Relaxed surfaces of Ba5Ta6O18 (Pmmm)

Miller indices refer to the conventional cell with roughly a = 4.1 Å, b = 8.1 Å, c = 12.2 Å. A slab's termination, or an adsorbate's site, needn't be the most stable one. Unless it was free, the lattice is the bulk crystal's, which may come from another functional.

A (001) slab with Ba2Ta2O8 beyond the crystal's formula (Ba7O26Ta8), relaxed in r2SCAN:
41
Lattice="4.0615 0 0 0 8.1203 0 0 0 32.1806" pbc="T T F"
Ba 2.031 4.06 7.921
O 0 2.332 8.088
O 0 5.789 8.088
Ta 0 1.997 9.886
Ta 0 6.124 9.886
O 0 0 10.051
O 2.031 2.062 10.062
O 2.031 6.058 10.062
O 0 4.06 10.177
Ba 2.031 0 12.02
Ba 2.031 4.06 12.048
O 0 2 12.101
O 0 6.12 12.101
O 0 4.06 14.024
O 0 0 14.088
O 2.031 2.016 14.06
Ta 0 2.083 14.112
Ta 0 6.037 14.112
O 2.031 6.104 14.06
Ba 2.031 0 16.09
O 0 1.942 16.09
O 0 6.179 16.09
O 0 0 18.092
O 2.031 2.016 18.121
Ta 0 2.083 18.069
Ta 0 6.037 18.069
O 2.031 6.104 18.121
O 0 4.06 18.157
O 0 2 20.08
Ba 2.031 4.06 20.133
O 0 6.12 20.08
Ba 2.031 0 20.16
O 0 4.06 22.003
O 0 0 22.129
O 2.031 2.062 22.118
O 2.031 6.058 22.118
Ta 0 1.997 22.295
Ta 0 6.124 22.295
O 0 2.332 24.093
O 0 5.789 24.093
Ba 2.031 4.06 24.259

A (001) slab with BaO2 beyond the crystal's formula (Ba6O20Ta6), relaxed in r2SCAN:
32
Lattice="4.0615 0 0 0 8.1203 0 0 0 27.9844" pbc="T T F"
Ba 2.031 0 7.797
O 0 1.73 7.96
O 0 6.39 7.96
Ta 0 2.061 9.757
Ta 0 6.059 9.757
O 2.031 1.999 9.945
O 0 4.06 9.945
O 2.031 6.121 9.945
O 0 0 10.063
Ba 2.031 0 11.908
Ba 2.031 4.06 11.871
O 0 2.053 11.994
O 0 6.067 11.994
O 0 0 13.992
Ta 0 2.037 13.992
O 2.031 2.037 13.992
O 0 4.06 13.992
Ta 0 6.083 13.992
O 2.031 6.084 13.992
O 0 2.053 15.99
O 0 6.067 15.99
Ba 2.031 0 16.077
Ba 2.031 4.06 16.113
O 0 0 17.921
O 2.031 1.999 18.039
O 0 4.06 18.039
O 2.031 6.121 18.039
Ta 0 2.061 18.227
Ta 0 6.059 18.227
O 0 1.73 20.025
O 0 6.39 20.025
Ba 2.031 0 20.187

A (001) slab with Ba5Ta2O12 beyond the crystal's formula (Ba20O66Ta20), relaxed in r2SCAN:
106
Lattice="4.0615 0 0 0 16.2406 0 0 0 40.1687" pbc="T T F"
Ba 2.031 8.12 7.61
O 0 6.423 7.83
O 0 9.817 7.83
Ta 0 6.098 9.636
Ta 0 10.143 9.636
O 2.031 6.238 9.867
O 2.031 10.002 9.867
O 0 4.271 9.951
O 0 11.969 9.951
O 0 8.12 10.067
Ba 2.031 3.959 11.561
Ba 2.031 12.282 11.561
Ba 2.031 8.12 11.854
Ba 2.031 0 11.991
O 0 6.09 12.013
O 0 10.151 12.013
O 0 1.843 12.068
O 0 14.397 12.068
Ta 0 6.07 13.935
Ta 0 10.17 13.935
Ta 0 2.041 13.978
O 2.031 2.015 14.005
O 0 4.042 13.975
O 2.031 6.072 13.995
O 0 8.12 14.015
O 2.031 10.168 13.995
O 0 12.198 13.975
Ta 0 14.2 13.978
O 2.031 14.225 14.005
O 0 0 14.108
O 0 2.054 16.033
O 0 6.068 16
Ba 2.031 8.12 16.032
O 0 10.172 16
O 0 14.187 16.033
Ba 2.031 0 16.09
Ba 2.031 4.073 16.073
Ba 2.031 12.167 16.073
O 2.031 2.008 18.038
O 0 4.063 18.017
O 2.031 6.124 18.025
O 2.031 10.116 18.025
O 0 12.177 18.017
O 2.031 14.232 18.038
O 0 0 18.066
Ta 0 2.09 18.127
Ta 0 6.047 18.119
O 0 8.12 18.051
Ta 0 10.194 18.119
Ta 0 14.15 18.127
Ba 2.031 0 20.084
O 0 1.989 20.084
O 0 6.139 20.084
Ba 2.031 8.12 20.084
O 0 10.102 20.084
O 0 14.251 20.084
Ta 0 2.09 22.042
Ta 0 14.15 22.042
O 0 0 22.102
O 2.031 2.008 22.13
Ta 0 6.047 22.05
O 2.031 6.124 22.143
O 0 8.12 22.117
O 2.031 10.116 22.143
Ta 0 10.194 22.05
O 2.031 14.232 22.13
O 0 4.063 22.152
O 0 12.177 22.152
Ba 2.031 0 24.079
O 0 2.054 24.136
Ba 2.031 4.073 24.095
Ba 2.031 8.12 24.137
Ba 2.031 12.167 24.095
O 0 14.187 24.136
O 0 6.068 24.169
O 0 10.172 24.169
O 0 0 26.061
Ta 0 2.041 26.19
O 2.031 2.015 26.164
O 0 4.042 26.193
Ta 0 6.07 26.234
O 2.031 6.072 26.174
O 0 8.12 26.153
Ta 0 10.17 26.234
O 2.031 10.168 26.174
O 0 12.198 26.193
Ta 0 14.2 26.19
O 2.031 14.225 26.164
O 0 1.843 28.101
O 0 14.397 28.101
Ba 2.031 0 28.178
O 0 6.09 28.156
O 0 10.151 28.156
Ba 2.031 8.12 28.315
Ba 2.031 3.959 28.608
Ba 2.031 12.282 28.608
O 0 8.12 30.102
O 0 4.271 30.217
O 0 11.969 30.217
O 2.031 6.238 30.302
O 2.031 10.002 30.302
Ta 0 6.098 30.533
Ta 0 10.143 30.533
O 0 6.423 32.339
O 0 9.817 32.339
Ba 2.031 8.12 32.559
